Relaxed structures from a DFT study of these cases:
- an O vacancy with added 2 H near the interface of amorphous SiO2 on amorphous InGaZnO4 (model 2)
- an O vacancy near the interface of amorphous SiO2 on amorphous InGaZnO4 (model 2)

They can include metastable forms and reference structures, such as a clean host or a free molecule. Learned potentials proposed many of the starting structures, and made any amorphous part.

A periodic cell (Ga20H2In20O149Si35Zn20, charge +1, net moment 1 μB), relaxed in r2SCAN:
246
Lattice="11 0 0 0 11 0 0 0 26.7144" pbc="T T T"
O 4.756 3.201 0.023
In 0.01 9.071 0.022
In 8.431 5.848 0.077
O 3.529 9.088 0.103
Zn 9.037 1.214 0.231
O 7.013 1.513 0.195
Zn 10.76 3.557 0.6
O 7.238 4.028 0.566
O 6.696 6.948 0.713
Zn 5.912 0.2 0.937
O 6.831 9.527 0.867
O 9.77 10.59 0.958
Ga 2.56 10.552 1.077
Zn 2.687 7.611 1.221
O 9.748 7.853 1.256
Zn 2.366 2.591 1.746
O 3.984 6.295 1.7
O 4.247 0.08 1.751
O 9.575 2.469 1.784
O 1.467 9.212 1.795
O 1.047 4.13 2.002
O 1.647 0.878 2.139
O 9.108 5.397 2.076
In 8.52 9.291 2.227
Zn 10.746 6.622 2.313
Zn 10.597 0.777 2.414
In 7.936 3.518 2.572
In 5.751 6.725 2.583
O 1.51 6.892 2.942
O 3.493 3.357 3.051
In 2.855 5.306 3.173
O 6.641 2.088 3.338
O 7.498 7.715 3.423
Ga 4.599 10.31 3.42
O 8.966 10.896 3.49
Ga 1.671 8.651 3.616
O 6.793 5.157 3.66
O 3.577 8.802 3.691
O 6.4 10.259 3.728
In 0.091 3.658 3.783
Ga 8.535 6.077 3.81
Zn 4.87 2.456 4.002
Zn 1.963 0.892 4.222
O 0.193 1.69 4.229
O 3.911 0.679 4.447
Ga 7.408 0.743 4.37
O 9.184 4.177 4.386
O 10.097 6.849 4.405
O 4.472 6.32 4.452
O 0.957 10.073 4.595
O 1.576 4.737 5.043
Zn 10.099 0.149 5.105
Zn 6.931 8.757 5.082
Ga 5.794 5.249 5.339
Ga 3.757 7.78 5.462
O 1.845 7.85 5.544
O 8.666 1.46 5.595
O 4.666 3.704 5.601
O 5.066 9.085 5.942
Ga 2.827 3.691 6.024
O 8.391 9.653 6.002
In 0.295 6.421 6.067
O 6.213 1.074 6.191
O 2.393 1.886 6.168
O 6.714 6.893 6.164
In 4.369 0.128 6.448
In 9.024 3.381 6.368
Ga 1.141 9.566 6.432
O 7.076 4.401 6.474
O 10.998 0.045 6.892
O 9.571 5.469 7.129
O 4.017 6.772 7.11
Zn 7.892 0.582 7.222
Zn 6.137 2.812 7.195
O 2.739 9.974 7.224
Ga 0.89 1.605 7.259
O 10.925 3.166 7.258
Ga 7.779 5.976 7.377
O 10.939 8.413 7.447
Zn 5.589 7.876 7.499
Ga 9.16 9.011 7.487
O 2.877 4.16 7.795
O 8.068 2.447 8.107
O 1.103 6.202 8.181
Ga 2.975 5.947 8.345
O 4.482 0.732 8.519
Zn 10.952 4.624 8.539
O 8.348 7.645 8.461
O 8.491 10.36 8.648
Zn 3.394 2.51 8.687
O 1.69 1.508 8.911
O 5.559 3.176 9.005
O 5.457 8.927 9.027
O 7.07 5.661 9.133
In 3.538 9.853 9.133
Ga 0.672 7.905 9.233
O 2.599 7.857 9.589
Ga 8.623 2.872 9.794
Zn 10.026 10.852 9.801
Ga 5.667 4.754 9.902
Ga 8.693 6.43 9.928
O 10.064 1.768 9.98
O 3.939 5.579 10.004
In 7.207 9.258 10.039
O 0.557 9.674 9.982
O 9.432 4.618 10.092
Ga 0.807 2.245 10.312
In 5.301 1.454 10.376
O 10.472 7.061 10.426
O 1.142 4.093 10.515
O 3.65 2.698 10.644
O 3.489 10.757 11.019
O 7.465 2.265 11.164
Ga 3.432 7.261 11.18
Ga 2.906 4.237 11.284
O 7.873 7.482 11.304
O 8.883 10.116 11.325
O 6.168 10.725 11.311
Zn 10.935 5.355 11.394
In 1.539 10.31 11.727
O 0.973 1.296 11.831
O 6.054 4.804 11.754
O 5.099 7.893 11.756
O 2.676 5.937 12.251
O 2.594 8.573 12.41
In 7.76 0.526 12.455
In 4.53 9.758 12.53
In 9.238 8.519 12.626
Zn 6.924 3.418 12.722
In 6.417 6.614 12.678
H 0.013 5.985 12.919
O 2.84 3.496 12.987
Zn 1.329 7.206 13.232
O 0.137 8.88 13.484
O 6.351 1.782 13.59
In 1.381 2.123 13.68
O 8.267 6.948 13.947
O 1.712 10.98 13.908
O 10.403 2.655 13.957
O 8.313 4.222 14.01
H 8.479 5.189 13.953
O 8.354 10.136 13.984
O 5.27 10.501 14.242
In 3.157 5.021 14.288
O 5.088 6.142 14.367
Si 0.747 9.934 14.647
Si 5.415 1.018 14.716
O 3.936 1.684 14.912
Si 9.438 3.374 14.976
O 2.023 6.61 15.065
O 1.94 3.337 15.367
O 10.531 10.724 15.352
Si 8.123 7.373 15.547
Si 9.036 10.123 15.472
O 4.014 8.209 15.648
Si 5.21 7.134 15.68
O 6.607 7.924 15.663
O 8.486 2.355 15.789
O 1.515 9.08 15.765
O 9.17 8.55 15.862
Si 3.228 2.64 16.013
O 10.124 4.439 16.008
Si 2.482 7.839 16.053
O 6.112 1.246 16.166
O 4.269 3.919 16.186
O 8.352 6.175 16.584
O 8.262 10.887 16.639
Si 7.62 1.362 16.728
O 5.112 6.227 17.006
O 2.835 1.851 17.328
Si 9.508 5.255 17.283
Si 4.933 4.699 17.469
O 2.466 7.511 17.615
O 6.334 4.057 17.852
O 10.511 6.179 18.151
O 0.594 0.753 18.329
O 7.639 1.874 18.255
O 8.868 4.214 18.32
Si 1.897 1.718 18.628
Si 7.535 3.418 18.735
O 3.882 4.579 18.666
O 1.365 3.143 19.173
Si 2.575 7.844 19.197
O 9.845 9.719 19.27
O 3.038 9.355 19.516
Si 10.811 0.011 19.557
O 2.899 1.013 19.682
Si 10.849 6.509 19.729
O 1.132 7.48 19.803
O 3.663 6.893 19.885
Si 3.866 5.321 20.119
O 7.306 3.56 20.305
O 9.902 1.104 20.351
Si 2.59 10.616 20.439
O 0.138 5.09 20.476
O 9.685 7.382 20.46
Si 1.261 3.918 20.602
Si 9.281 8.948 20.632
O 0.99 10.52 20.562
O 5.302 5.196 20.783
O 2.677 4.632 20.952
O 7.692 9.027 20.988
Si 6.467 4.327 21.461
O 1.001 2.789 21.73
Si 9.396 0.566 21.807
O 9.843 9.956 21.835
O 7.775 0.525 21.899
O 3.239 10.71 21.886
Si 7.222 10.008 22.228
O 5.753 3.176 22.323
O 7.366 5.353 22.28
O 5.629 9.901 22.3
O 10.056 1.499 22.942
Si 4.377 10.625 23.011
Si 0.484 2.249 23.162
O 8.772 7.397 23.328
O 9.665 5.014 23.382
Si 8.277 5.853 23.517
O 4.888 1.045 23.584
Si 5.266 2.6 23.722
O 7.834 9.73 23.71
O 1.403 1.22 24.032
O 0.508 3.493 24.176
O 3.762 9.803 24.243
O 3.912 3.349 24.253
O 0.985 6.01 24.285
Si 8.868 8.651 24.355
Si 10.815 4.904 24.482
O 6.443 2.876 24.809
O 10.315 9.142 24.795
O 7.588 5.619 24.927
O 3.284 7.274 24.858
Si 4 8.652 25.339
Si 2.07 6.364 25.431
O 5.603 8.421 25.412
Si 1.204 1.283 25.655
Si 3.449 3.525 25.785
O 8.17 8.17 25.77
O 2.719 4.945 25.999
O 10.258 4.927 26.027
O 10.789 1.873 26.175
O 2.381 2.349 26.295
O 1.515 10.816 26.254
Si 6.372 2.967 26.428
Si 6.745 8.292 26.52
O 1.31 7.177 26.603

A periodic cell (Ga20H2In20O149Si35Zn20, charge +2), relaxed in r2SCAN:
246
Lattice="11 0 0 0 11 0 0 0 26.7144" pbc="T T T"
O 4.756 3.205 0.034
In 0.011 9.076 0.015
In 8.425 5.843 0.062
O 3.532 9.094 0.108
Zn 9.038 1.222 0.232
O 7.016 1.517 0.211
Zn 10.769 3.563 0.593
O 7.242 4.029 0.57
O 6.699 6.943 0.717
Zn 5.902 0.188 0.905
O 6.828 9.521 0.872
O 9.77 10.597 0.959
Ga 2.561 10.556 1.074
Zn 2.692 7.617 1.219
O 9.757 7.863 1.261
Zn 2.374 2.599 1.736
O 3.98 6.3 1.716
O 4.248 0.088 1.751
O 9.596 2.483 1.811
O 1.473 9.216 1.803
O 1.055 4.146 2
O 1.647 0.886 2.144
O 9.11 5.408 2.079
In 8.524 9.294 2.218
Zn 10.758 6.617 2.289
Zn 10.605 0.775 2.408
In 7.941 3.531 2.57
In 5.754 6.729 2.582
O 1.502 6.894 2.965
O 3.461 3.35 3.093
In 2.847 5.309 3.179
O 6.646 2.109 3.352
O 7.494 7.726 3.428
Ga 4.597 10.319 3.417
O 8.973 10.895 3.492
Ga 1.667 8.657 3.617
O 6.799 5.166 3.668
O 3.574 8.813 3.712
O 6.395 10.27 3.745
In 0.082 3.649 3.759
Ga 8.541 6.094 3.807
Zn 4.872 2.463 4.005
Zn 1.968 0.895 4.208
Ga 7.42 0.749 4.349
O 0.206 1.694 4.26
O 3.908 0.686 4.448
O 9.194 4.188 4.397
O 10.088 6.868 4.428
O 4.472 6.324 4.465
O 0.957 10.074 4.607
Zn 10.106 0.155 5.104
O 1.563 4.734 5.064
Zn 6.925 8.767 5.081
Ga 5.799 5.253 5.338
Ga 3.755 7.786 5.467
O 8.659 1.459 5.593
O 4.672 3.708 5.619
O 1.842 7.851 5.568
Ga 2.829 3.692 6.028
O 5.061 9.091 5.963
O 8.377 9.66 6.019
In 0.298 6.414 6.062
O 6.197 1.085 6.214
O 2.416 1.883 6.209
O 6.716 6.901 6.177
In 4.355 0.139 6.447
In 9.026 3.378 6.364
Ga 1.14 9.561 6.438
O 7.082 4.406 6.48
O 10.991 0.038 6.904
O 4.009 6.781 7.128
Zn 7.878 0.574 7.206
Zn 6.131 2.822 7.193
O 9.576 5.476 7.157
O 2.731 9.985 7.241
Ga 0.888 1.598 7.261
O 10.915 3.154 7.283
Ga 7.78 5.976 7.377
Zn 5.588 7.878 7.501
O 10.936 8.413 7.47
Ga 9.163 9.017 7.49
O 2.878 4.157 7.808
O 8.074 2.444 8.108
O 1.101 6.204 8.216
Ga 2.975 5.941 8.35
O 4.478 0.73 8.534
Zn 10.953 4.622 8.539
O 8.344 7.666 8.487
Zn 3.369 2.493 8.687
O 8.482 10.369 8.65
O 1.668 1.498 8.928
O 5.592 3.175 9.024
O 5.452 8.905 9.048
O 7.066 5.673 9.134
In 3.544 9.847 9.134
Ga 0.662 7.9 9.247
O 2.592 7.873 9.614
Ga 8.612 2.868 9.792
Zn 10.018 10.857 9.791
Ga 5.669 4.759 9.904
Ga 8.685 6.427 9.928
O 10.043 1.763 10.026
O 3.946 5.584 10.016
In 7.21 9.253 10.018
O 0.526 9.664 10.007
O 9.417 4.617 10.113
Ga 0.789 2.243 10.323
In 5.307 1.459 10.365
O 1.134 4.088 10.531
O 10.451 7.072 10.46
O 3.664 2.704 10.639
O 3.481 10.748 11.019
O 7.457 2.243 11.167
Ga 3.433 7.256 11.191
Ga 2.901 4.231 11.292
O 7.858 7.487 11.302
O 8.855 10.101 11.311
O 6.15 10.721 11.29
Zn 10.921 5.344 11.407
O 6.095 4.813 11.749
In 1.534 10.303 11.726
O 0.981 1.29 11.834
O 5.098 7.894 11.779
O 2.67 5.93 12.255
In 7.728 0.5 12.449
O 2.599 8.57 12.421
In 4.504 9.758 12.538
In 9.257 8.502 12.589
Zn 6.934 3.413 12.723
In 6.42 6.617 12.683
H 10.989 6.011 12.921
O 2.858 3.486 12.99
Zn 1.339 7.196 13.243
O 0.135 8.885 13.444
O 6.361 1.775 13.58
In 1.384 2.113 13.682
O 10.408 2.67 13.927
H 8.492 5.182 13.935
O 8.258 6.961 13.909
O 1.731 10.964 13.896
O 8.31 4.22 14
O 8.365 10.139 13.953
O 5.299 10.499 14.218
In 3.161 5 14.305
O 5.107 6.136 14.348
Si 0.751 9.925 14.628
Si 5.425 1.014 14.714
O 3.945 1.672 14.911
Si 9.447 3.371 14.965
O 2.033 6.59 15.064
O 10.538 10.728 15.319
O 1.937 3.31 15.363
Si 9.044 10.126 15.445
Si 8.127 7.377 15.52
O 6.611 7.929 15.629
O 4.016 8.2 15.616
Si 5.218 7.132 15.664
O 1.503 9.05 15.734
O 8.497 2.337 15.759
O 9.184 8.548 15.812
Si 3.231 2.624 16.017
O 10.127 4.435 15.996
Si 2.489 7.828 16.048
O 6.125 1.24 16.157
O 4.256 3.924 16.168
O 8.359 6.174 16.543
O 8.268 10.877 16.615
Si 7.635 1.356 16.719
O 5.125 6.221 16.984
O 2.846 1.843 17.334
Si 9.508 5.258 17.27
Si 4.931 4.696 17.46
O 2.487 7.52 17.608
O 6.323 4.032 17.834
O 10.504 6.186 18.137
O 7.659 1.871 18.24
O 0.598 0.75 18.327
O 8.852 4.224 18.3
Si 1.899 1.713 18.635
O 3.875 4.59 18.65
Si 7.531 3.414 18.725
O 1.366 3.14 19.169
Si 2.581 7.848 19.197
O 9.842 9.722 19.266
O 3.042 9.358 19.515
Si 10.812 0.01 19.558
O 2.901 1.013 19.689
Si 10.848 6.512 19.719
O 1.133 7.48 19.783
O 3.668 6.894 19.881
Si 3.866 5.321 20.113
O 7.303 3.552 20.294
O 9.905 1.105 20.352
Si 2.59 10.615 20.444
O 0.136 5.091 20.46
O 9.685 7.384 20.452
Si 1.26 3.92 20.597
Si 9.28 8.949 20.631
O 0.991 10.515 20.56
O 5.304 5.185 20.766
O 2.676 4.634 20.943
O 7.691 9.027 20.988
Si 6.469 4.324 21.453
O 0.999 2.798 21.731
Si 9.397 0.566 21.808
O 9.844 9.956 21.833
O 7.777 0.525 21.901
O 3.235 10.706 21.893
Si 7.222 10.009 22.228
O 5.76 3.18 22.327
O 7.372 5.355 22.264
O 5.628 9.902 22.302
O 10.059 1.498 22.943
Si 4.377 10.626 23.013
Si 0.483 2.253 23.162
O 8.774 7.395 23.328
O 9.664 5.012 23.38
Si 8.275 5.852 23.507
O 4.886 1.048 23.584
Si 5.269 2.601 23.723
O 7.831 9.727 23.712
O 1.404 1.225 24.036
O 0.506 3.493 24.184
O 3.916 3.353 24.258
O 0.982 6.013 24.293
O 3.765 9.809 24.251
Si 8.867 8.649 24.353
Si 10.812 4.905 24.481
O 6.443 2.869 24.817
O 10.313 9.144 24.796
O 7.579 5.614 24.916
O 3.277 7.279 24.868
Si 3.999 8.655 25.341
Si 2.066 6.365 25.437
O 5.601 8.417 25.417
Si 1.204 1.288 25.657
Si 3.452 3.53 25.788
O 8.173 8.163 25.773
O 2.719 4.947 26.008
O 10.254 4.93 26.028
O 10.791 1.877 26.187
O 2.382 2.352 26.304
O 1.511 10.821 26.26
Si 6.371 2.967 26.433
Si 6.746 8.286 26.519
O 1.307 7.174 26.618

A periodic cell (Ga20H2In20O149Si35Zn20, charge +2), relaxed in r2SCAN:
246
Lattice="11 0 0 0 11 0 0 0 26.7144" pbc="T T T"
O 4.757 3.204 0.004
In 8.392 5.792 0.019
In 0.008 9.075 0.025
O 3.553 9.095 0.137
Zn 9.029 1.209 0.216
O 6.998 1.483 0.19
O 7.248 3.987 0.532
Zn 10.757 3.551 0.578
O 6.711 6.917 0.704
Zn 5.892 0.157 0.913
O 6.835 9.499 0.867
O 9.761 10.596 0.959
Ga 2.554 10.563 1.074
Zn 2.688 7.624 1.228
O 9.767 7.874 1.284
Zn 2.367 2.601 1.713
O 3.967 6.291 1.698
O 4.235 0.101 1.76
O 9.582 2.473 1.797
O 1.46 9.222 1.797
O 1.037 4.147 1.989
O 1.628 0.894 2.139
O 9.089 5.394 2.062
In 8.523 9.285 2.226
Zn 10.749 6.575 2.255
Zn 10.586 0.772 2.406
In 7.925 3.514 2.562
In 5.744 6.713 2.561
O 1.48 6.882 2.957
O 3.455 3.351 3.067
In 2.836 5.305 3.173
O 6.625 2.105 3.36
O 7.473 7.713 3.421
Ga 4.566 10.316 3.425
O 8.953 10.892 3.496
O 6.781 5.147 3.642
Ga 1.617 8.647 3.609
In 0.068 3.642 3.745
O 3.527 8.814 3.702
O 6.368 10.265 3.729
Ga 8.524 6.077 3.793
Zn 4.844 2.458 4.004
Zn 1.936 0.879 4.2
Ga 7.396 0.737 4.349
O 0.189 1.692 4.271
O 3.868 0.687 4.45
O 9.182 4.156 4.395
O 4.454 6.316 4.43
O 10.056 6.842 4.445
O 0.916 10.064 4.606
Zn 10.092 0.146 5.114
O 1.533 4.709 5.082
Zn 6.888 8.755 5.061
Ga 5.774 5.233 5.313
Ga 3.717 7.78 5.428
O 8.634 1.421 5.612
O 4.627 3.707 5.626
O 1.795 7.835 5.559
O 5.027 9.086 5.934
O 8.339 9.63 6.016
Ga 2.793 3.679 6.068
In 0.262 6.382 6.079
O 6.162 1.062 6.208
O 6.678 6.848 6.158
O 2.406 1.864 6.268
In 9.037 3.33 6.374
O 7.081 4.355 6.418
Ga 1.102 9.53 6.439
In 4.305 0.148 6.454
O 10.973 0.013 6.925
O 3.955 6.766 7.058
Zn 7.829 0.513 7.204
Zn 6.11 2.809 7.17
O 9.585 5.391 7.181
O 2.693 9.979 7.235
Ga 0.895 1.543 7.328
Ga 7.775 5.914 7.335
O 10.879 3.071 7.404
Zn 5.547 7.845 7.449
O 10.893 8.376 7.465
Ga 9.096 8.937 7.482
O 2.786 4.162 7.848
O 8.018 2.401 8.11
Ga 2.955 5.967 8.331
O 1.06 6.178 8.272
O 8.31 7.537 8.416
O 4.441 0.721 8.55
Zn 0 4.563 8.619
O 8.387 10.274 8.652
Zn 3.341 2.535 8.768
O 1.678 1.452 9.01
O 5.449 3.183 8.964
O 5.399 8.851 9.004
O 7.179 5.43 9.094
In 3.524 9.835 9.125
Ga 0.62 7.868 9.251
O 2.541 7.892 9.593
Ga 8.586 2.846 9.77
Zn 9.887 10.778 9.804
Ga 5.641 4.762 9.865
O 4.052 5.747 9.876
Ga 8.714 6.301 9.877
O 0.416 9.623 10.02
O 9.963 1.675 10.069
In 7.1 9.187 10.057
In 5.326 1.471 10.333
O 9.452 4.518 10.26
Ga 0.717 2.087 10.397
O 10.365 7.129 10.483
O 1.068 3.904 10.741
O 3.699 2.718 10.763
O 3.412 10.706 11.019
O 7.396 2.266 11.124
Ga 3.514 7.207 11.098
O 7.811 7.38 11.156
O 8.756 9.986 11.337
O 6.088 10.732 11.251
Ga 2.792 4.065 11.513
O 6.03 4.856 11.719
O 5.127 7.981 11.74
In 1.504 10.176 11.69
O 0.808 1.141 11.944
Zn 10.675 4.605 11.944
O 2.872 5.815 12.235
In 9.529 8.243 12.169
In 7.668 0.509 12.388
O 2.609 8.419 12.354
In 6.45 6.679 12.599
In 4.41 9.778 12.591
Zn 6.855 3.46 12.68
H 0.024 6.029 12.844
Zn 1.393 7.071 13.177
O 2.702 3.452 13.263
O 0.193 8.88 13.324
O 6.269 1.857 13.498
O 10.504 3.278 13.585
In 1.288 1.938 13.763
O 8.307 7.144 13.773
O 2.011 10.776 13.804
O 8.236 4.438 13.942
H 8.367 5.416 13.9
O 8.343 10.643 14.056
O 5.351 10.532 14.182
In 3.394 5.08 14.263
O 5.245 6.197 14.31
Si 0.884 9.86 14.505
Si 5.52 1.036 14.712
Si 9.488 3.655 14.795
O 2.106 6.538 15.028
O 4.07 1.666 15.082
O 10.767 10.884 15.06
Si 9.23 10.397 15.344
Si 8.197 7.639 15.36
O 8.718 2.43 15.5
O 6.646 8.083 15.545
O 4.031 8.224 15.529
O 1.649 2.632 15.62
Si 5.294 7.224 15.613
O 9.268 8.795 15.622
O 1.46 8.961 15.694
O 10.119 4.632 15.925
O 6.417 1.212 16.046
Si 2.522 7.799 16.003
Si 3.151 2.5 16.11
O 3.927 4.034 16.143
O 8.447 6.462 16.406
Si 7.906 1.498 16.588
O 8.721 0.116 16.682
O 5.144 6.252 16.887
Si 9.488 5.487 17.18
Si 4.794 4.756 17.39
O 3.141 1.943 17.598
O 2.566 7.532 17.57
O 6.145 3.962 17.672
O 7.864 2.109 18.066
O 10.54 6.297 18.088
O 8.645 4.574 18.181
O 0.732 0.815 18.374
Si 7.449 3.579 18.577
O 3.835 4.762 18.653
Si 2.017 1.784 18.754
Si 2.608 7.935 19.148
O 1.43 3.216 19.212
O 9.877 9.797 19.247
O 3.026 9.469 19.408
Si 10.864 0.071 19.552
Si 10.87 6.596 19.677
O 1.161 7.556 19.726
O 2.914 1.093 19.909
O 3.697 7.041 19.906
O 7.199 3.64 20.148
Si 3.864 5.462 20.13
O 9.949 1.163 20.346
O 0.141 5.172 20.417
O 9.714 7.458 20.423
Si 2.59 10.618 20.483
Si 1.279 4.024 20.614
Si 9.308 9.021 20.605
O 0.993 10.52 20.584
O 5.295 5.3 20.789
O 2.674 4.779 20.966
O 7.719 9.085 20.966
Si 6.469 4.389 21.391
Si 9.423 0.622 21.797
O 1.011 2.916 21.76
O 9.857 10.01 21.827
O 7.802 0.57 21.909
O 3.224 10.511 21.93
O 7.448 5.369 22.177
Si 7.261 10.045 22.228
O 5.788 3.251 22.293
O 5.671 9.917 22.322
O 10.079 1.559 22.932
Si 4.399 10.62 23.012
Si 0.502 2.308 23.166
O 8.798 7.4 23.312
O 4.84 1.106 23.446
O 9.692 5.013 23.369
Si 8.3 5.853 23.462
Si 5.266 2.635 23.664
O 7.868 9.74 23.709
O 1.415 1.252 24.019
O 3.924 3.386 24.229
O 0.532 3.515 24.229
O 0.982 6.044 24.292
Si 8.888 8.646 24.346
O 3.847 9.891 24.331
Si 10.824 4.927 24.487
O 6.434 2.829 24.782
O 10.331 9.137 24.801
O 7.572 5.595 24.853
O 3.261 7.334 24.852
Si 2.074 6.394 25.429
O 5.61 8.382 25.424
Si 4.019 8.677 25.364
Si 1.21 1.298 25.642
Si 3.457 3.549 25.76
O 8.187 8.141 25.76
O 10.251 4.946 26.03
O 2.74 4.976 25.983
O 10.79 1.869 26.178
O 1.528 10.833 26.247
O 2.38 2.377 26.286
Si 6.362 2.931 26.398
Si 6.764 8.266 26.513
O 1.311 7.18 26.622

A periodic cell (Ga20H2In20O149Si35Zn20, charge +2), relaxed in r2SCAN:
246
Lattice="11 0 0 0 11 0 0 0 26.7144" pbc="T T T"
In 0.006 9.022 0.022
In 8.437 5.814 0.086
Zn 9.04 1.147 0.212
O 7.008 1.467 0.158
O 3.531 9.032 0.154
O 7.255 3.971 0.536
Zn 10.755 3.504 0.568
O 6.735 6.919 0.75
Zn 5.894 0.177 0.929
O 6.786 9.484 0.907
O 9.749 10.524 0.973
Ga 2.555 10.497 1.084
Zn 2.673 7.547 1.226
O 9.742 7.77 1.238
Zn 2.385 2.528 1.692
O 3.965 6.229 1.703
O 4.241 0.034 1.778
O 9.592 2.408 1.81
O 1.447 9.159 1.813
O 1.054 4.071 1.979
O 1.632 0.83 2.14
O 9.102 5.315 2.082
In 8.501 9.186 2.217
Zn 10.736 6.545 2.305
Zn 10.582 0.678 2.41
In 7.898 3.432 2.539
In 5.734 6.657 2.581
O 3.494 3.277 3.026
O 1.491 6.816 2.977
In 2.835 5.214 3.162
O 6.617 1.98 3.321
Ga 4.565 10.243 3.439
O 7.476 7.634 3.453
O 8.954 10.751 3.523
O 6.758 5.061 3.638
Ga 1.632 8.583 3.624
In 0.02 3.533 3.684
O 3.533 8.739 3.735
Ga 8.507 5.98 3.797
O 6.353 10.152 3.795
Zn 4.845 2.362 3.997
Zn 1.921 0.795 4.205
Ga 7.39 0.628 4.335
O 0.169 1.596 4.254
O 9.141 4.043 4.357
O 4.437 6.232 4.445
O 10.067 6.766 4.38
O 3.848 0.611 4.458
O 0.929 9.982 4.639
Zn 10.1 0.069 5.133
O 1.534 4.585 5.052
Zn 6.894 8.667 5.129
Ga 5.753 5.136 5.314
Ga 3.721 7.695 5.461
O 8.598 1.28 5.605
O 4.605 3.607 5.619
O 1.787 7.759 5.598
In 0.302 6.25 5.975
O 5.005 8.994 6.014
Ga 2.774 3.543 6.064
O 6.671 6.773 6.134
O 6.12 0.969 6.229
O 8.304 9.539 6.182
O 2.385 1.737 6.325
In 8.985 3.185 6.323
O 7.066 4.256 6.416
In 4.263 0.083 6.476
Ga 1.111 9.466 6.483
O 9.601 5.274 6.942
O 10.964 10.941 6.938
O 3.945 6.657 7.08
Zn 7.774 0.334 7.232
Zn 6.079 2.711 7.19
O 10.828 2.955 7.338
Ga 7.817 5.841 7.252
O 2.679 9.928 7.309
Ga 0.865 1.458 7.41
Zn 5.552 7.706 7.502
O 10.96 8.408 7.636
Ga 9.131 8.879 7.64
O 2.75 4.027 7.843
O 7.953 2.203 8.078
Ga 2.926 5.812 8.302
O 1.056 6.087 8.252
Zn 10.847 4.517 8.449
O 8.545 7.298 8.369
O 4.418 0.671 8.598
Zn 3.283 2.437 8.842
O 8.322 10.092 8.848
O 5.374 3.149 8.959
O 6.945 5.556 8.969
O 1.574 1.461 9.137
O 5.399 8.687 9.08
In 3.596 9.765 9.166
Ga 0.691 7.768 9.277
Ga 8.534 2.698 9.72
O 2.521 7.926 9.709
O 9.343 4.401 9.818
Ga 8.568 6.094 9.824
Ga 5.576 4.733 9.856
O 3.952 5.683 9.883
O 9.924 1.583 10.147
Zn 9.688 10.699 10.108
In 5.339 1.478 10.349
In 6.968 9.036 10.328
O 10.573 6.743 10.521
O 0.048 9.273 10.503
Ga 0.626 2.133 10.55
H 10.977 5.877 10.707
O 3.673 2.664 10.868
O 0.995 3.948 10.953
O 7.326 2.188 11.087
Ga 3.691 7.165 11.148
O 3.396 10.614 11.055
O 8.02 7.236 11.161
O 5.981 10.717 11.295
Ga 2.81 4.057 11.545
O 8.545 9.897 11.613
O 6.027 4.836 11.655
In 1.532 10.132 11.741
O 5.363 7.91 11.832
O 0.8 1.099 12.06
In 9.688 8.242 12.151
O 3.065 5.768 12.301
O 2.765 8.35 12.405
In 7.46 0.481 12.551
Zn 6.988 3.463 12.625
In 4.441 9.726 12.687
Zn 0.417 4.528 12.814
In 6.784 6.453 12.757
H 0.225 6.143 13.021
O 2.272 3.623 13.345
Zn 1.577 7.122 13.324
O 0.314 8.872 13.434
O 6.144 2.002 13.54
O 8.151 4.697 13.585
O 10.384 3.302 13.841
O 8.434 7.478 13.769
O 2.243 10.652 13.812
O 8.884 0.726 13.923
In 1.074 1.832 13.952
O 5.626 10.601 14.119
In 3.479 5.046 14.306
O 5.305 6.172 14.331
Si 1.073 9.834 14.563
Si 9.165 4.016 14.687
Si 5.577 1.096 14.772
O 0.069 0.023 15.055
O 2.215 6.518 15.148
O 4.085 1.583 15.185
Si 9.425 10.972 15.205
Si 8.262 8.027 15.302
O 8.995 9.44 15.318
O 6.659 8.107 15.538
O 8.256 3.013 15.559
Si 5.35 7.206 15.617
O 4.096 8.234 15.562
O 1.666 2.536 15.728
O 9.875 5.005 15.782
O 1.531 8.95 15.81
O 6.499 1.19 16.103
Si 2.616 7.795 16.109
Si 3.171 2.448 16.194
O 3.919 4.002 16.174
O 8.823 7.179 16.527
O 9.067 0.71 16.577
Si 7.908 1.831 16.6
O 5.185 6.226 16.89
Si 9.419 5.806 17.129
Si 4.699 4.789 17.453
O 3.192 1.96 17.704
O 2.692 7.565 17.676
O 5.937 3.92 17.92
O 8.293 5.004 17.954
O 7.915 2.368 18.11
O 10.586 6.196 18.167
O 0.77 0.801 18.416
Si 7.414 3.817 18.6
O 3.646 4.934 18.633
Si 2.029 1.79 18.825
O 1.416 3.218 19.257
Si 2.628 7.962 19.255
O 9.884 9.79 19.253
O 3.038 9.497 19.505
Si 10.868 0.066 19.573
Si 10.886 6.581 19.73
O 1.153 7.576 19.75
O 2.901 1.118 20.009
O 3.662 7.074 20.098
O 7.41 3.872 20.198
Si 3.818 5.479 20.17
O 9.938 1.157 20.349
O 9.709 7.448 20.441
O 0.167 5.185 20.517
Si 9.297 9.011 20.604
O 0.975 10.524 20.637
Si 2.572 10.639 20.57
Si 1.281 4.01 20.669
O 5.293 5.239 20.69
O 2.692 4.729 21.035
O 7.704 9.069 20.953
Si 6.498 4.46 21.406
Si 9.393 0.613 21.79
O 0.994 2.879 21.786
O 9.826 10.002 21.832
O 7.771 0.562 21.877
O 3.184 10.527 22.028
Si 7.237 10.036 22.206
O 5.848 3.259 22.258
O 7.317 5.5 22.29
O 5.645 9.896 22.301
O 10.041 1.533 22.943
Si 4.416 10.624 23.044
Si 0.467 2.273 23.181
O 4.907 1.107 23.435
O 9.616 5.002 23.403
O 8.818 7.426 23.366
Si 8.263 5.905 23.534
Si 5.313 2.644 23.631
O 7.836 9.758 23.697
O 1.393 1.222 24.022
O 3.953 3.372 24.194
O 0.476 3.485 24.235
O 0.945 6.013 24.276
Si 8.868 8.697 24.369
O 3.907 9.918 24.396
Si 10.78 4.902 24.491
O 6.473 2.86 24.758
O 3.215 7.346 24.808
O 10.311 9.203 24.815
O 7.569 5.667 24.944
Si 2.057 6.37 25.393
Si 4.006 8.649 25.373
O 5.584 8.3 25.451
Si 1.219 1.255 25.645
Si 3.469 3.526 25.724
O 8.166 8.225 25.787
O 2.75 4.957 25.932
O 10.249 4.916 26.047
O 10.799 1.816 26.194
O 2.392 2.352 26.26
O 1.543 10.793 26.252
Si 6.381 2.928 26.375
Si 6.742 8.256 26.539
O 1.304 7.142 26.604
O 4.769 3.181 26.683
